Relaxed structures: I4/mmm La2O2Te(101) on P4/nmm LaOF(101)

2 cells of La2O2Te(101) on 2 of LaOF(101), with [010] along [010]; the film is strained by +3.3% and −1.3% in the plane and −0.3% along its normal. The learned potential PET-MAD placed the film on the substrate, for up to three pairs of terminations. DFT then relaxed up to 6 Å on each side of the interface, with the rest of the substrate held and the rest of the film rigid, and the same atoms of each slab alone.

The interface (24 F, 44 La, 44 O and 10 Te atoms), relaxed in r2SCAN+rVV10:
122
Lattice="4.0587 0 0 0 14.1534 0 0 0 51.84" pbc="T T F"
O 2.03 1.323 6.724
F 0.004 4.91 6.74
O 2.03 8.399 6.724
F 0.004 11.986 6.74
La 0.003 0.354 7.406
La 0.003 7.431 7.406
La 2.028 3.521 7.614
La 2.028 10.597 7.614
O 0.001 2.499 8.364
F 2.031 6.055 8.396
O 0.001 9.575 8.364
F 2.031 13.132 8.396
F 0.003 0.146 9.968
O 2.029 3.666 9.983
F 0.003 7.223 9.968
O 2.029 10.742 9.983
La 0 2.652 10.718
La 0 9.729 10.718
La 2.026 5.861 10.937
La 2.026 12.938 10.937
F 2.029 1.304 11.664
O 0 4.842 11.664
F 2.029 8.381 11.664
O 0 11.919 11.664
F 0 2.468 13.327
O 2.029 6.006 13.327
F 0 9.544 13.327
O 2.029 13.083 13.327
La 0 4.979 14.046
La 0 12.055 14.046
La 2.029 1.121 14.27
La 2.029 8.198 14.27
O 0 0.093 14.989
F 2.029 3.632 14.989
O 0 7.17 14.989
F 2.029 10.708 14.989
O 2.029 1.257 16.652
F 0 4.796 16.652
O 2.029 8.334 16.652
F 0 11.872 16.652
La 0 0.23 17.371
La 0 7.306 17.371
La 2.029 3.449 17.595
La 2.029 10.525 17.595
O 0 2.421 18.314
F 2.029 5.96 18.314
O 0 9.498 18.314
F 2.029 13.036 18.314
F 0 0.047 19.977
O 2.029 3.585 19.977
F 0 7.123 19.977
O 2.029 10.662 19.977
La 4.052 2.55 20.697
La 0.007 9.625 20.699
La 2.067 5.788 20.93
La 1.992 12.863 20.929
F 1.981 1.213 21.67
O 0.048 4.743 21.66
F 2.077 8.291 21.671
O 4.011 11.82 21.661
F 3.964 2.312 23.242
F 0.093 9.389 23.246
O 2.149 5.959 23.285
O 1.911 13.036 23.285
La 0.064 4.847 23.991
La 3.995 11.924 23.993
La 1.786 1.046 24.261
La 2.274 8.123 24.271
F 2.026 3.483 24.666
F 2.032 10.564 24.666
O 0.236 7.064 24.937
O 3.823 14.144 24.937
O 1.342 1.115 27.175
O 2.698 8.187 27.151
La 0.669 7.059 27.293
La 3.373 14.141 27.296
Te 1.125 11.728 28.347
Te 2.915 4.652 28.351
O 3.214 0.94 29.399
O 0.83 8.02 29.394
La 1.193 2.078 29.582
La 2.851 9.157 29.58
La 0.928 6.194 30.978
La 3.116 13.269 30.979
O 1.095 0.32 31.296
O 2.949 7.4 31.293
Te 3.038 3.547 32.27
Te 1.009 10.623 32.27
O 1.008 6.759 33.248
O 3.038 13.835 33.248
La 1.007 0.851 33.623
La 3.036 7.927 33.623
La 1.008 4.969 34.83
La 3.038 12.046 34.83
O 3.037 6.135 35.209
O 1.007 13.212 35.209
Te 3.038 2.271 36.181
Te 1.009 9.348 36.181
O 1.008 5.483 37.159
O 3.038 12.56 37.159
La 3.036 6.652 37.534
La 1.007 13.729 37.534
La 1.008 3.694 38.74
La 3.038 10.771 38.74
O 3.037 4.86 39.119
O 1.007 11.936 39.119
Te 3.038 0.996 40.091
Te 1.009 8.073 40.091
O 1.009 4.22 41.057
O 3.039 11.297 41.057
La 3.036 5.445 41.367
La 1.007 12.522 41.367
La 1.011 2.459 42.728
La 3.04 9.536 42.728
O 3.039 3.655 42.985
O 1.01 10.732 42.985
Te 1.009 6.905 43.986
Te 3.039 13.981 43.986
O 1.011 3.4 44.951
O 3.041 10.476 44.951
La 3.039 4.44 45.073
La 1.01 11.516 45.073

The slab of P4/nmm LaOF(101) alone (24 F, 24 La and 24 O atoms), relaxed in r2SCAN+rVV10:
72
Lattice="4.0587 0 0 0 14.1534 0 0 0 32" pbc="T T F"
O 2.03 1.323 6.902
F 0.004 4.91 6.917
O 2.03 8.399 6.902
F 0.004 11.986 6.917
La 0.003 0.354 7.584
La 0.003 7.431 7.584
La 2.028 3.521 7.791
La 2.028 10.597 7.791
O 0.001 2.499 8.541
O 0.001 9.575 8.541
F 2.031 6.055 8.573
F 2.031 13.132 8.573
F 0.003 0.146 10.145
F 0.003 7.223 10.145
O 2.029 3.666 10.16
O 2.029 10.742 10.16
La 0 2.652 10.895
La 0 9.729 10.895
La 2.026 5.861 11.114
La 2.026 12.938 11.114
F 2.029 1.304 11.842
O 0 4.842 11.842
F 2.029 8.381 11.842
O 0 11.919 11.842
F 0 2.468 13.504
O 2.029 6.006 13.504
F 0 9.544 13.504
O 2.029 13.083 13.504
La 0 4.979 14.224
La 0 12.055 14.224
La 2.029 1.121 14.447
La 2.029 8.198 14.447
O 0 0.093 15.166
F 2.029 3.632 15.166
O 0 7.17 15.166
F 2.029 10.708 15.166
O 2.029 1.257 16.829
F 0 4.796 16.829
O 2.029 8.334 16.829
F 0 11.872 16.829
La 0 0.23 17.548
La 0 7.306 17.548
La 2.029 3.449 17.772
La 2.029 10.525 17.772
O 0 2.421 18.491
F 2.029 5.96 18.491
O 0 9.498 18.491
F 2.029 13.036 18.491
F 0 0.047 20.154
O 2.029 3.585 20.154
F 0 7.123 20.154
O 2.029 10.662 20.154
La 4.058 2.559 20.883
La 4.058 9.636 20.883
La 2.028 5.778 21.094
La 2.028 12.854 21.094
O 4.058 4.757 21.834
O 4.058 11.834 21.834
F 2.029 1.204 21.853
F 2.029 8.281 21.853
F 0 2.37 23.427
F 0 9.446 23.427
O 2.029 5.921 23.46
O 2.029 12.998 23.46
La 4.057 4.901 24.2
La 4.057 11.977 24.2
La 2.028 0.999 24.396
La 2.028 8.076 24.396
O 4.058 0.035 25.075
F 2.029 3.497 25.069
O 4.058 7.112 25.075
F 2.029 10.573 25.069

The strained slab of I4/mmm La2O2Te(101) alone (20 La, 20 O and 10 Te atoms), relaxed in r2SCAN+rVV10:
50
Lattice="4.0587 0 0 0 14.1534 0 0 0 32" pbc="T T F"
La 3.024 0.099 7.09
La 0.994 7.176 7.09
O 0.995 1.136 7.194
O 3.024 8.212 7.194
Te 3.024 4.734 8.199
Te 0.995 11.811 8.199
O 3.024 0.896 9.177
O 0.995 7.972 9.176
La 0.995 2.088 9.426
La 3.024 9.164 9.426
La 0.996 6.174 10.789
La 3.024 13.25 10.789
O 0.995 0.324 11.113
O 3.024 7.401 11.113
Te 3.025 3.533 12.087
Te 0.996 10.61 12.087
O 0.995 6.745 13.065
O 3.025 13.822 13.065
La 0.994 0.837 13.44
La 3.023 7.914 13.44
La 0.995 4.955 14.646
La 3.025 12.032 14.646
O 3.024 6.121 15.026
O 0.995 13.198 15.026
Te 3.025 2.258 15.998
Te 0.996 9.334 15.998
O 0.995 5.47 16.976
O 3.025 12.546 16.976
La 3.023 6.638 17.351
La 0.994 13.715 17.351
La 0.995 3.68 18.557
La 3.025 10.757 18.557
O 3.024 4.846 18.936
O 0.995 11.923 18.936
Te 3.025 0.983 19.908
Te 0.996 8.059 19.908
O 0.997 4.207 20.873
O 3.026 11.283 20.873
La 3.023 5.431 21.184
La 0.994 12.508 21.184
La 0.998 2.445 22.545
La 3.027 9.522 22.545
O 3.026 3.641 22.802
O 0.997 10.718 22.802
Te 0.996 6.891 23.803
Te 3.026 13.968 23.803
O 0.999 3.386 24.768
O 3.028 10.463 24.768
La 3.026 4.426 24.89
La 0.997 11.503 24.89
